Relaxed structures from a DFT study of interstitial H at the coincidence interface of B20 CoSi(001) with bcc Ta(110)

They can include metastable forms and reference structures, such as a clean host or a free molecule. Learned potentials proposed many of the starting structures, and made any amorphous part.

A periodic cell (Co72HSi72Ta60), relaxed in r2SCAN with the first 39 atoms held:
205
Lattice="8.7644 0 0 -4.3822 13.1466 0 -0.8282 -0.6811 22.8936" pbc="T T T"
Ta 6.814 1.23 19.333
Ta 3.39 11.872 19.344
Ta 4.036 1.223 19.433
Ta 3.067 3.836 19.439
Ta -1.591 9.248 19.395
Ta 0.177 3.867 19.543
Ta 2.211 6.533 19.49
Ta -0.606 6.578 19.518
Ta 4.35 9.303 19.473
Ta -2.513 11.923 19.539
Ta 1.364 9.167 19.638
Ta 0.454 11.748 19.551
Ta 1.081 1.313 19.651
Ta 6.048 3.891 19.733
Ta 5.11 6.6 19.804
Co 3.717 -0.098 21.542
Co -0.499 -0.012 21.451
Si -1.279 2.252 21.52
Si 2.817 10.682 21.502
Si -1.36 10.786 21.539
Si 2.891 2.192 21.569
Co 3.928 4.419 21.622
Co 3.657 8.494 21.63
Co -0.564 8.584 21.593
Co -0.596 4.449 21.699
Si 6.008 -0.083 21.807
Si -1.608 6.481 21.771
Si 2.978 6.429 21.852
Si -2.849 8.643 21.866
Si 1.578 -0.127 22.225
Co 5.139 2.089 22.169
Si 1.641 4.307 22.166
Co -3.723 10.828 22.197
Co 0.769 2.182 22.435
Si 5.997 4.259 22.443
Co 0.708 6.452 22.447
Si 1.542 8.58 22.363
Co 0.722 10.879 22.38
Co 5.092 6.525 22.614
Co 8.106 1.851 0.709
Co -0.681 10.577 0.746
Si -4.163 12.857 0.736
Co 3.76 1.867 0.767
Co 3.744 10.61 0.788
Si 0.234 12.843 0.825
Si 0.239 4.09 0.912
Si 4.654 4.056 0.861
Co 3.735 6.16 0.942
Si 0.206 8.456 0.904
Co -0.652 6.24 0.955
Si 4.609 8.47 0.978
Si 1.597 1.883 1.621
Si 5.996 1.868 1.553
Si -2.795 10.649 1.577
Si 1.582 10.66 1.634
Co -1.929 12.788 1.646
Co 6.842 4.007 1.749
Si 1.592 6.248 1.714
Co 2.49 12.792 1.688
Co 2.495 4.008 1.759
Si 5.978 6.258 1.782
Co -1.901 8.412 1.816
Co 2.45 8.402 1.762
Co 0.277 0.574 2.936
Co 4.664 0.577 2.95
Si -0.59 2.692 3.036
Co 0.274 9.351 3.011
Co 4.658 9.355 3.032
Si -0.607 11.485 2.993
Si 3.789 11.493 3.01
Si 3.803 2.697 3.051
Co 0.283 4.929 3.059
Co 4.664 4.915 3.056
Si -0.594 7.091 3.127
Si 3.776 7.079 3.11
Si 2.422 0.53 3.815
Si 6.807 0.534 3.821
Co 5.933 2.749 3.922
Co 1.545 2.751 3.917
Si 2.427 4.876 3.91
Si 6.807 4.871 3.917
Si -1.974 9.289 3.881
Si 2.405 9.284 3.868
Co -2.839 11.543 3.87
Co 1.535 11.54 3.877
Co 1.55 7.12 3.96
Co 5.92 7.12 3.974
Co -0.64 10.619 5.148
Co 3.727 10.618 5.148
Co -0.645 1.846 5.199
Co 3.732 1.842 5.195
Co -0.647 6.198 5.24
Co 3.737 6.2 5.245
Si 0.222 8.449 5.244
Si 4.599 8.456 5.245
Si -4.155 12.862 5.204
Si 0.233 12.872 5.203
Si 0.236 4.063 5.294
Si 4.612 4.057 5.301
Si -2.789 10.652 5.982
Si 1.592 10.657 6.011
Si 1.601 1.9 6.077
Si 5.98 1.894 6.069
Si 5.978 6.248 6.122
Si 1.602 6.25 6.105
Co -1.911 8.374 6.098
Co 2.471 8.4 6.097
Co -1.914 12.831 6.055
Co 2.466 12.808 6.062
Co 2.47 4.01 6.179
Co 6.852 4.025 6.168
Co 0.296 9.321 7.335
Co 4.662 9.351 7.324
Si -0.575 11.509 7.33
Co 0.278 0.582 7.356
Co 4.642 0.591 7.373
Co 0.284 4.952 7.442
Si 3.756 11.46 7.396
Si -0.574 2.735 7.505
Co 4.675 4.942 7.45
Si -0.61 7.052 7.527
Si 3.815 7.116 7.489
Si 3.759 2.696 7.553
Co -2.846 11.515 8.124
Si 2.439 0.52 8.247
Si 6.792 0.513 8.21
Si -1.966 9.252 8.16
Si 2.447 9.294 8.195
Co 1.534 11.552 8.211
Co 5.915 2.718 8.328
Si -1.936 4.897 8.344
Si 2.409 4.891 8.336
Co 1.558 7.122 8.311
Co 1.538 2.756 8.415
Co 5.929 7.161 8.376
Co -0.642 10.602 9.375
Si -4.163 12.758 9.546
Co -0.637 1.773 9.593
Co 3.773 6.232 9.616
Si 0.225 8.447 9.646
Co 3.739 10.549 9.606
Co 3.716 1.747 9.798
Si 4.606 4.02 9.773
Co -0.605 6.147 9.825
Si 0.21 12.759 9.923
Si -2.764 10.546 10.12
Si 0.266 3.993 10.203
Si 4.64 8.457 10.249
Si 1.425 10.588 10.249
Co -2.034 12.587 10.307
Si 6.043 1.712 10.417
Co -1.835 8.525 10.448
Co 2.364 8.519 10.352
Co 2.514 12.657 10.367
Si 1.472 1.624 10.47
Co 6.729 3.944 10.47
Co 2.535 4.033 10.549
Si 5.93 6.234 10.471
Si 1.725 6.333 10.493
Ta -0.597 10.582 12.152
Ta 0.041 -0.072 12.282
Ta 0.369 7.834 12.343
Ta -0.824 2.549 12.419
Ta 4.157 5.256 12.353
Ta 2.997 0.124 12.472
Ta 5.83 0.056 12.502
Ta 4.96 2.744 12.492
Ta 3.249 7.792 12.53
Ta -3.525 10.405 12.484
Ta 2.453 10.479 12.49
Ta -1.634 5.196 12.577
Ta -2.652 7.77 12.639
Ta 2.099 2.706 12.655
Ta 1.141 5.201 12.654
H -1.076 8.94 13.019
Ta 0.449 11.768 14.75
Ta 1.045 1.275 14.792
Ta 4.005 1.298 14.821
Ta 6.898 1.315 14.807
Ta 1.374 9.158 14.804
Ta -2.458 11.817 14.763
Ta 3.397 11.83 14.762
Ta 0.156 3.908 14.903
Ta 6.029 3.933 14.895
Ta 3.144 3.965 14.903
Ta 5.131 6.525 14.905
Ta -0.681 6.555 14.893
Ta 2.21 6.561 14.919
Ta -1.555 9.208 14.875
Ta 4.27 9.184 14.86
Ta 0.062 0.001 17.107
Ta 2.949 -0.045 17.114
Ta 5.84 -0.035 17.073
Ta -0.858 2.593 17.15
Ta -3.443 10.513 17.135
Ta -0.53 10.521 17.115
Ta 2.367 10.481 17.135
Ta 2.062 2.575 17.177
Ta 5.006 2.638 17.206
Ta 1.194 5.248 17.198
Ta -2.61 7.838 17.218
Ta 0.332 7.901 17.204
Ta 3.253 7.879 17.21
Ta -1.714 5.212 17.267
Ta 4.157 5.281 17.268

A periodic cell (Co72HSi72Ta60), relaxed in r2SCAN with the first 39 atoms held:
205
Lattice="8.7644 0 0 -4.3822 13.1466 0 -0.8282 -0.6811 22.8936" pbc="T T T"
Ta 6.814 1.23 19.333
Ta 3.39 11.872 19.344
Ta 4.036 1.223 19.433
Ta 3.067 3.836 19.439
Ta -1.591 9.248 19.395
Ta 0.177 3.867 19.543
Ta 2.211 6.533 19.49
Ta -0.606 6.578 19.518
Ta 4.35 9.303 19.473
Ta -2.513 11.923 19.539
Ta 1.364 9.167 19.638
Ta 0.454 11.748 19.551
Ta 1.081 1.313 19.651
Ta 6.048 3.891 19.733
Ta 5.11 6.6 19.804
Co 3.717 -0.098 21.542
Co -0.499 -0.012 21.451
Si -1.279 2.252 21.52
Si 2.817 10.682 21.502
Si -1.36 10.786 21.539
Si 2.891 2.192 21.569
Co 3.928 4.419 21.622
Co 3.657 8.494 21.63
Co -0.564 8.584 21.593
Co -0.596 4.449 21.699
Si 6.008 -0.083 21.807
Si -1.608 6.481 21.771
Si 2.978 6.429 21.852
Si -2.849 8.643 21.866
Si 1.578 -0.127 22.225
Co 5.139 2.089 22.169
Si 1.641 4.307 22.166
Co -3.723 10.828 22.197
Co 0.769 2.182 22.435
Si 5.997 4.259 22.443
Co 0.708 6.452 22.447
Si 1.542 8.58 22.363
Co 0.722 10.879 22.38
Co 5.092 6.525 22.614
Co 8.106 1.852 0.709
Co -0.682 10.578 0.746
Si -4.164 12.858 0.736
Co 3.76 1.869 0.767
Co 3.743 10.611 0.789
Si 0.233 12.844 0.824
Si 0.239 4.091 0.912
Si 4.654 4.058 0.861
Co 3.735 6.162 0.943
Si 0.206 8.457 0.904
Co -0.652 6.242 0.956
Si 4.608 8.472 0.978
Si 1.598 1.885 1.621
Si 5.996 1.871 1.553
Si -2.796 10.651 1.577
Si 1.582 10.661 1.634
Co -1.929 12.79 1.646
Co 6.842 4.01 1.749
Si 1.592 6.251 1.715
Co 2.489 12.794 1.687
Co 2.495 4.011 1.759
Si 5.978 6.261 1.783
Co -1.902 8.414 1.816
Co 2.45 8.404 1.762
Co 0.276 0.576 2.934
Co 4.664 0.58 2.949
Si -0.59 2.696 3.035
Si 3.803 2.701 3.05
Co 0.274 9.353 3.011
Co 4.658 9.357 3.032
Si -0.608 11.487 2.993
Si 3.789 11.496 3.009
Co 0.282 4.933 3.059
Co 4.664 4.919 3.056
Si -0.594 7.094 3.127
Si 3.776 7.083 3.111
Si 2.421 0.534 3.814
Si 6.807 0.538 3.82
Co 1.545 2.756 3.916
Co 5.933 2.754 3.92
Si 2.427 4.881 3.911
Si 6.808 4.877 3.918
Si -1.974 9.291 3.881
Si 2.405 9.286 3.869
Co -2.84 11.546 3.87
Co 1.535 11.543 3.877
Co 1.55 7.125 3.961
Co 5.919 7.124 3.976
Co -0.641 10.622 5.148
Co 3.726 10.621 5.148
Co 3.732 1.849 5.194
Co -0.645 1.852 5.197
Co -0.648 6.204 5.242
Co 3.737 6.206 5.247
Si 0.221 8.454 5.247
Si 4.598 8.46 5.248
Si -4.156 12.866 5.201
Si 0.232 12.876 5.2
Si 0.236 4.07 5.295
Si 4.613 4.064 5.301
Si -2.79 10.655 5.981
Si 1.591 10.66 6.011
Si 1.6 1.908 6.073
Si 5.981 1.901 6.066
Si 1.601 6.258 6.109
Si 5.978 6.256 6.124
Co -1.912 8.38 6.102
Co 2.47 8.407 6.102
Co -1.915 12.835 6.051
Co 2.466 12.812 6.06
Co 2.469 4.02 6.179
Co 6.851 4.033 6.168
Co 0.277 0.587 7.349
Co 0.295 9.328 7.339
Co 4.66 9.356 7.328
Si -0.577 11.514 7.329
Co 4.643 0.597 7.367
Co 0.282 4.961 7.446
Si 3.754 11.463 7.395
Si -0.575 2.741 7.502
Si 3.761 2.705 7.547
Co 4.675 4.952 7.453
Si -0.61 7.062 7.533
Si 3.814 7.124 7.495
Co -2.848 11.516 8.121
Si 2.438 0.532 8.233
Si 6.791 0.52 8.205
Si -1.97 9.262 8.166
Si 2.444 9.302 8.203
Co 1.533 11.555 8.209
Co 5.916 2.724 8.325
Si -1.933 4.904 8.346
Si 2.409 4.901 8.338
Co 1.557 7.132 8.317
Co 1.536 2.767 8.407
Co 5.931 7.171 8.386
Co -0.645 10.611 9.377
Si -4.16 12.768 9.532
Co -0.634 1.778 9.588
Co 3.771 6.242 9.625
Co 3.742 10.556 9.611
Si 0.224 8.463 9.655
Co 3.722 1.76 9.78
Si 4.605 4.025 9.772
Co -0.609 6.165 9.842
Si 0.213 12.771 9.896
Si -2.764 10.571 10.138
Si 0.266 4.004 10.197
Si 4.641 8.468 10.244
Si 1.42 10.61 10.265
Co -2.023 12.606 10.278
Si 6.04 1.71 10.416
Co 2.359 8.534 10.365
Co 2.517 12.667 10.35
Si 1.482 1.639 10.455
Co 6.729 3.944 10.465
Co 2.535 4.038 10.55
Si 5.923 6.23 10.475
Si 1.72 6.346 10.495
Co -1.834 8.537 10.465
Ta 0.122 -0.113 12.242
Ta -0.602 10.517 12.189
Ta -0.798 2.561 12.391
Ta 4.147 5.248 12.363
Ta 0.335 7.846 12.361
Ta 5.794 -0.002 12.481
Ta 2.997 0.096 12.455
Ta 4.951 2.737 12.487
Ta 3.251 7.783 12.533
Ta -3.493 10.335 12.503
Ta 2.474 10.463 12.495
Ta -1.645 5.181 12.58
Ta -2.621 7.756 12.639
Ta 2.099 2.7 12.653
Ta 1.13 5.207 12.651
H 7.446 0.841 13.067
Ta 1.073 1.268 14.813
Ta 4.005 1.293 14.821
Ta 1.367 9.148 14.785
Ta -1.522 9.207 14.8
Ta -2.447 11.801 14.767
Ta 0.457 11.754 14.754
Ta 3.405 11.801 14.788
Ta 6.883 1.313 14.859
Ta 0.156 3.905 14.903
Ta 6.022 3.927 14.897
Ta 3.141 3.958 14.905
Ta 5.13 6.521 14.902
Ta -0.684 6.565 14.878
Ta 2.209 6.553 14.918
Ta 4.275 9.173 14.858
Ta 2.952 -0.051 17.115
Ta 0.064 -0.008 17.11
Ta 5.838 -0.044 17.088
Ta -3.442 10.506 17.133
Ta -0.527 10.515 17.103
Ta 2.367 10.47 17.139
Ta -0.855 2.593 17.16
Ta 2.065 2.573 17.179
Ta 5.009 2.636 17.208
Ta 1.192 5.247 17.196
Ta -2.603 7.837 17.205
Ta 0.332 7.901 17.197
Ta 3.254 7.873 17.21
Ta -1.716 5.215 17.267
Ta 4.156 5.28 17.269

A periodic cell (Co72HSi72Ta60), relaxed in r2SCAN with the first 39 atoms held:
205
Lattice="8.7644 0 0 -4.3822 13.1466 0 -0.8282 -0.6811 22.8936" pbc="T T T"
Ta 6.814 1.23 19.333
Ta 3.39 11.872 19.344
Ta 4.036 1.223 19.433
Ta 3.067 3.836 19.439
Ta -1.591 9.248 19.395
Ta 0.177 3.867 19.543
Ta 2.211 6.533 19.49
Ta -0.606 6.578 19.518
Ta 4.35 9.303 19.473
Ta -2.513 11.923 19.539
Ta 1.364 9.167 19.638
Ta 0.454 11.748 19.551
Ta 1.081 1.313 19.651
Ta 6.048 3.891 19.733
Ta 5.11 6.6 19.804
Co 3.717 -0.098 21.542
Co -0.499 -0.012 21.451
Si -1.279 2.252 21.52
Si 2.817 10.682 21.502
Si -1.36 10.786 21.539
Si 2.891 2.192 21.569
Co 3.928 4.419 21.622
Co 3.657 8.494 21.63
Co -0.564 8.584 21.593
Co -0.596 4.449 21.699
Si 6.008 -0.083 21.807
Si -1.608 6.481 21.771
Si 2.978 6.429 21.852
Si -2.849 8.643 21.866
Si 1.578 -0.127 22.225
Co 5.139 2.089 22.169
Si 1.641 4.307 22.166
Co -3.723 10.828 22.197
Co 0.769 2.182 22.435
Si 5.997 4.259 22.443
Co 0.708 6.452 22.447
Si 1.542 8.58 22.363
Co 0.722 10.879 22.38
Co 5.092 6.525 22.614
Co 8.106 1.851 0.709
Co -0.681 10.578 0.746
Si -4.163 12.857 0.736
Co 3.76 1.867 0.767
Co 3.744 10.611 0.789
Si 0.234 12.843 0.825
Si 0.239 4.09 0.912
Si 4.654 4.057 0.861
Co 3.735 6.161 0.942
Si 0.206 8.456 0.904
Co -0.651 6.241 0.956
Si 4.609 8.471 0.978
Si 1.598 1.884 1.621
Si 5.996 1.869 1.553
Si -2.795 10.65 1.577
Si 1.582 10.66 1.634
Co -1.929 12.789 1.646
Co 6.843 4.008 1.749
Si 1.592 6.249 1.714
Co 2.49 12.792 1.688
Co 2.495 4.009 1.759
Si 5.979 6.259 1.783
Co -1.901 8.413 1.816
Co 2.451 8.403 1.762
Co 0.277 0.574 2.936
Co 4.664 0.578 2.95
Si -0.589 2.693 3.036
Co 0.275 9.352 3.011
Co 4.659 9.356 3.033
Si -0.607 11.486 2.994
Si 3.79 11.494 3.011
Si 3.804 2.699 3.05
Co 0.284 4.93 3.059
Co 4.665 4.917 3.056
Si -0.593 7.093 3.127
Si 3.777 7.081 3.111
Si 2.422 0.531 3.815
Si 6.807 0.535 3.821
Co 1.545 2.753 3.917
Co 5.934 2.751 3.921
Si 2.428 4.878 3.91
Si 6.808 4.874 3.917
Si -1.973 9.29 3.882
Si 2.406 9.285 3.869
Co -2.839 11.544 3.872
Co 1.536 11.541 3.878
Co 1.551 7.122 3.96
Co 5.921 7.122 3.975
Co -0.64 10.62 5.15
Co -0.645 1.849 5.198
Co 3.732 1.845 5.194
Co -0.646 6.201 5.241
Co 3.738 6.202 5.246
Si 0.223 8.451 5.245
Si 4.601 8.457 5.247
Co 3.728 10.619 5.15
Si -4.154 12.864 5.203
Si 0.233 12.874 5.203
Si 0.237 4.066 5.294
Si 4.613 4.06 5.301
Si -2.788 10.652 5.985
Si 1.592 10.659 6.012
Si 1.602 1.904 6.075
Si 5.981 1.898 6.068
Si 1.603 6.253 6.107
Si 5.979 6.252 6.123
Co -1.909 8.375 6.101
Co 2.472 8.402 6.098
Co -1.914 12.831 6.056
Co 2.466 12.81 6.063
Co 2.47 4.015 6.179
Co 6.852 4.029 6.167
Co 0.295 9.323 7.337
Co 4.665 9.347 7.327
Si -0.574 11.512 7.333
Co 0.279 0.587 7.351
Co 4.642 0.594 7.37
Co 0.283 4.957 7.443
Si 3.757 11.462 7.392
Si -0.573 2.741 7.503
Co 4.677 4.947 7.452
Si -0.608 7.055 7.532
Si 3.816 7.117 7.492
Si 3.76 2.7 7.551
Co -2.849 11.513 8.129
Si 2.441 0.524 8.243
Si 6.791 0.52 8.205
Si -1.96 9.255 8.164
Si 2.441 9.295 8.193
Co 1.535 11.554 8.215
Co 5.915 2.722 8.323
Si -1.93 4.901 8.345
Si 2.408 4.894 8.339
Co 1.558 7.124 8.314
Co 1.537 2.763 8.413
Co 5.934 7.166 8.388
Co -0.636 10.606 9.38
Si -4.161 12.785 9.527
Co -0.635 1.784 9.592
Co 3.773 6.231 9.621
Co 3.745 10.546 9.581
Si 0.233 8.455 9.652
Co 3.716 1.756 9.791
Si 4.604 4.02 9.773
Co -0.604 6.157 9.85
Si 0.212 12.767 9.924
Si -2.743 10.55 10.133
Si 0.266 3.995 10.221
Si 4.653 8.448 10.21
Si 1.424 10.591 10.265
Co -2.031 12.596 10.3
Si 6.038 1.718 10.416
Co 2.378 8.521 10.352
Co 2.512 12.679 10.352
Si 1.478 1.632 10.469
Co 6.73 3.942 10.462
Si 5.927 6.218 10.476
Si 1.725 6.344 10.499
Co -1.823 8.527 10.471
Co 2.535 4.035 10.556
H 3.91 11.289 11.639
Ta -0.602 10.522 12.2
Ta 0.083 -0.062 12.297
Ta -0.833 2.546 12.425
Ta 4.147 5.258 12.362
Ta 0.338 7.849 12.364
Ta 3.008 0.111 12.47
Ta 5.838 0.062 12.509
Ta 4.951 2.746 12.492
Ta 3.255 7.795 12.526
Ta -3.468 10.341 12.505
Ta 2.43 10.476 12.52
Ta -1.637 5.169 12.58
Ta -2.613 7.739 12.642
Ta 2.094 2.704 12.658
Ta 1.138 5.214 12.66
Ta 0.453 11.764 14.75
Ta 1.044 1.276 14.793
Ta 4.002 1.298 14.82
Ta 6.896 1.314 14.812
Ta 1.353 9.147 14.8
Ta -1.532 9.21 14.804
Ta -2.45 11.81 14.767
Ta 3.393 11.831 14.798
Ta 0.155 3.912 14.907
Ta 6.023 3.931 14.903
Ta 3.141 3.962 14.907
Ta 5.131 6.527 14.908
Ta -0.681 6.57 14.877
Ta 2.214 6.558 14.919
Ta 4.276 9.178 14.859
Ta 0.064 -0.004 17.11
Ta 2.951 -0.047 17.116
Ta 5.84 -0.037 17.076
Ta -0.859 2.595 17.15
Ta -3.443 10.509 17.134
Ta -0.533 10.519 17.105
Ta 2.363 10.477 17.143
Ta 2.059 2.574 17.177
Ta 5.003 2.638 17.207
Ta 1.194 5.25 17.2
Ta -2.604 7.839 17.206
Ta 0.331 7.902 17.199
Ta 3.254 7.878 17.209
Ta -1.716 5.216 17.27
Ta 4.157 5.281 17.27

A periodic cell (Co72HSi72Ta60), relaxed in r2SCAN with the first 39 atoms held:
205
Lattice="8.7644 0 0 -4.3822 13.1466 0 -0.8282 -0.6811 22.8936" pbc="T T T"
Ta 6.814 1.23 19.333
Ta 3.39 11.872 19.344
Ta 4.036 1.223 19.433
Ta 3.067 3.836 19.439
Ta -1.591 9.248 19.395
Ta 0.177 3.867 19.543
Ta 2.211 6.533 19.49
Ta -0.606 6.578 19.518
Ta 4.35 9.303 19.473
Ta -2.513 11.923 19.539
Ta 1.364 9.167 19.638
Ta 0.454 11.748 19.551
Ta 1.081 1.313 19.651
Ta 6.048 3.891 19.733
Ta 5.11 6.6 19.804
Co 3.717 -0.098 21.542
Co -0.499 -0.012 21.451
Si -1.279 2.252 21.52
Si 2.817 10.682 21.502
Si -1.36 10.786 21.539
Si 2.891 2.192 21.569
Co 3.928 4.419 21.622
Co 3.657 8.494 21.63
Co -0.564 8.584 21.593
Co -0.596 4.449 21.699
Si 6.008 -0.083 21.807
Si -1.608 6.481 21.771
Si 2.978 6.429 21.852
Si -2.849 8.643 21.866
Si 1.578 -0.127 22.225
Co 5.139 2.089 22.169
Si 1.641 4.307 22.166
Co -3.723 10.828 22.197
Co 0.769 2.182 22.435
Si 5.997 4.259 22.443
Co 0.708 6.452 22.447
Si 1.542 8.58 22.363
Co 0.722 10.879 22.38
Co 5.092 6.525 22.614
Co 8.106 1.851 0.709
Co -0.681 10.578 0.746
Si -4.163 12.858 0.736
Co 3.761 1.868 0.767
Co 3.744 10.611 0.789
Si 0.234 12.844 0.825
Si 0.239 4.091 0.913
Si 4.654 4.057 0.862
Co 3.735 6.161 0.943
Si 0.206 8.457 0.904
Co -0.651 6.241 0.956
Si 4.609 8.471 0.978
Si 1.598 1.884 1.621
Si 5.996 1.869 1.553
Si -2.795 10.65 1.577
Si 1.582 10.66 1.634
Co -1.929 12.79 1.646
Co 6.842 4.008 1.75
Si 1.592 6.25 1.715
Co 2.49 12.793 1.688
Co 2.495 4.009 1.76
Si 5.979 6.259 1.783
Co -1.901 8.412 1.816
Co 2.451 8.403 1.762
Co 0.277 0.575 2.936
Co 4.664 0.579 2.95
Si -0.589 2.694 3.037
Co 0.274 9.352 3.011
Co 4.659 9.356 3.032
Si -0.607 11.486 2.994
Si 3.79 11.495 3.01
Si 3.804 2.699 3.051
Co 0.283 4.931 3.06
Co 4.664 4.917 3.057
Si -0.593 7.093 3.127
Si 3.777 7.081 3.111
Si 2.422 0.532 3.815
Si 6.807 0.536 3.821
Co 1.545 2.753 3.918
Co 5.934 2.751 3.922
Si 2.427 4.879 3.911
Si 6.808 4.874 3.918
Si -1.973 9.29 3.881
Si 2.406 9.285 3.869
Co -2.839 11.545 3.871
Co 1.535 11.542 3.877
Co 1.55 7.122 3.961
Co 5.92 7.122 3.976
Co -0.641 10.621 5.148
Co 3.728 10.62 5.148
Co -0.644 1.849 5.199
Co 3.733 1.845 5.196
Co -0.647 6.201 5.242
Co 3.738 6.202 5.247
Si 0.223 8.451 5.245
Si 4.599 8.457 5.246
Si -4.154 12.864 5.203
Si 0.233 12.874 5.203
Si 0.236 4.066 5.296
Si 4.613 4.061 5.303
Si -2.789 10.654 5.982
Si 1.593 10.658 6.01
Si 1.601 1.904 6.076
Si 5.981 1.897 6.069
Si 1.602 6.254 6.108
Si 5.979 6.252 6.124
Co -1.911 8.376 6.1
Co 2.472 8.403 6.1
Co -1.914 12.833 6.054
Co 2.467 12.811 6.061
Co 2.469 4.015 6.181
Co 6.852 4.029 6.169
Co 0.296 9.325 7.335
Co 4.662 9.353 7.325
Si -0.578 11.51 7.329
Co 0.279 0.585 7.354
Co 4.641 0.592 7.374
Co 0.283 4.956 7.445
Si 3.757 11.463 7.396
Si -0.574 2.738 7.505
Si 3.76 2.701 7.55
Co 4.676 4.948 7.453
Si -0.61 7.056 7.531
Si 3.815 7.12 7.493
Co -2.846 11.516 8.126
Si 2.437 0.526 8.242
Si 6.794 0.515 8.206
Si -1.968 9.257 8.163
Si 2.448 9.299 8.199
Co 1.535 11.551 8.208
Co 5.916 2.72 8.326
Si -1.934 4.898 8.347
Si 2.408 4.895 8.34
Co 1.558 7.127 8.315
Co 1.537 2.76 8.414
Co 5.931 7.166 8.386
Co -0.646 10.607 9.375
Si -4.16 12.763 9.544
Co -0.636 1.772 9.594
Co 3.773 6.235 9.623
Si 0.225 8.457 9.643
Co 3.748 10.557 9.608
Co 3.72 1.756 9.788
Si 4.604 4.021 9.77
Co -0.608 6.154 9.842
Si 0.216 12.772 9.869
Si -2.76 10.557 10.134
Si 0.264 3.994 10.214
Si 4.642 8.464 10.252
Si 1.413 10.594 10.254
Co -2.02 12.597 10.303
Si 6.041 1.711 10.415
Co 2.366 8.53 10.351
Co 2.508 12.655 10.364
Si 1.477 1.628 10.467
Co 6.728 3.939 10.471
Si 5.925 6.229 10.478
Si 1.726 6.345 10.496
Co -1.832 8.525 10.456
Co 2.534 4.032 10.55
Ta -0.634 10.53 12.194
Ta 0.051 -0.084 12.271
Ta 0.285 7.823 12.321
Ta -0.818 2.535 12.419
Ta 4.165 5.233 12.36
Ta 2.998 0.105 12.476
Ta 5.836 0.057 12.502
Ta 4.964 2.731 12.497
Ta 3.292 7.756 12.527
Ta -3.506 10.368 12.501
Ta 2.473 10.53 12.472
Ta -1.629 5.174 12.577
Ta -2.627 7.76 12.638
Ta 2.101 2.698 12.657
Ta 1.149 5.21 12.656
H 1.751 8.823 13.005
Ta 0.448 11.769 14.749
Ta 1.044 1.27 14.791
Ta 4.005 1.293 14.822
Ta 6.899 1.31 14.809
Ta -1.534 9.212 14.808
Ta -2.451 11.808 14.768
Ta 3.396 11.827 14.766
Ta 0.161 3.909 14.902
Ta 6.03 3.927 14.901
Ta 3.144 3.954 14.91
Ta 2.218 6.547 14.926
Ta 5.13 6.522 14.903
Ta -0.686 6.567 14.878
Ta 1.348 9.172 14.854
Ta 4.287 9.175 14.869
Ta 0.062 -0.005 17.103
Ta 2.951 -0.048 17.116
Ta 5.841 -0.036 17.075
Ta -0.857 2.594 17.148
Ta -3.441 10.511 17.137
Ta -0.529 10.517 17.107
Ta 2.059 2.571 17.178
Ta 5.006 2.637 17.209
Ta 1.195 5.246 17.197
Ta -2.605 7.839 17.204
Ta 0.328 7.901 17.21
Ta 3.252 7.878 17.212
Ta 2.364 10.483 17.15
Ta -1.714 5.216 17.268
Ta 4.157 5.278 17.27
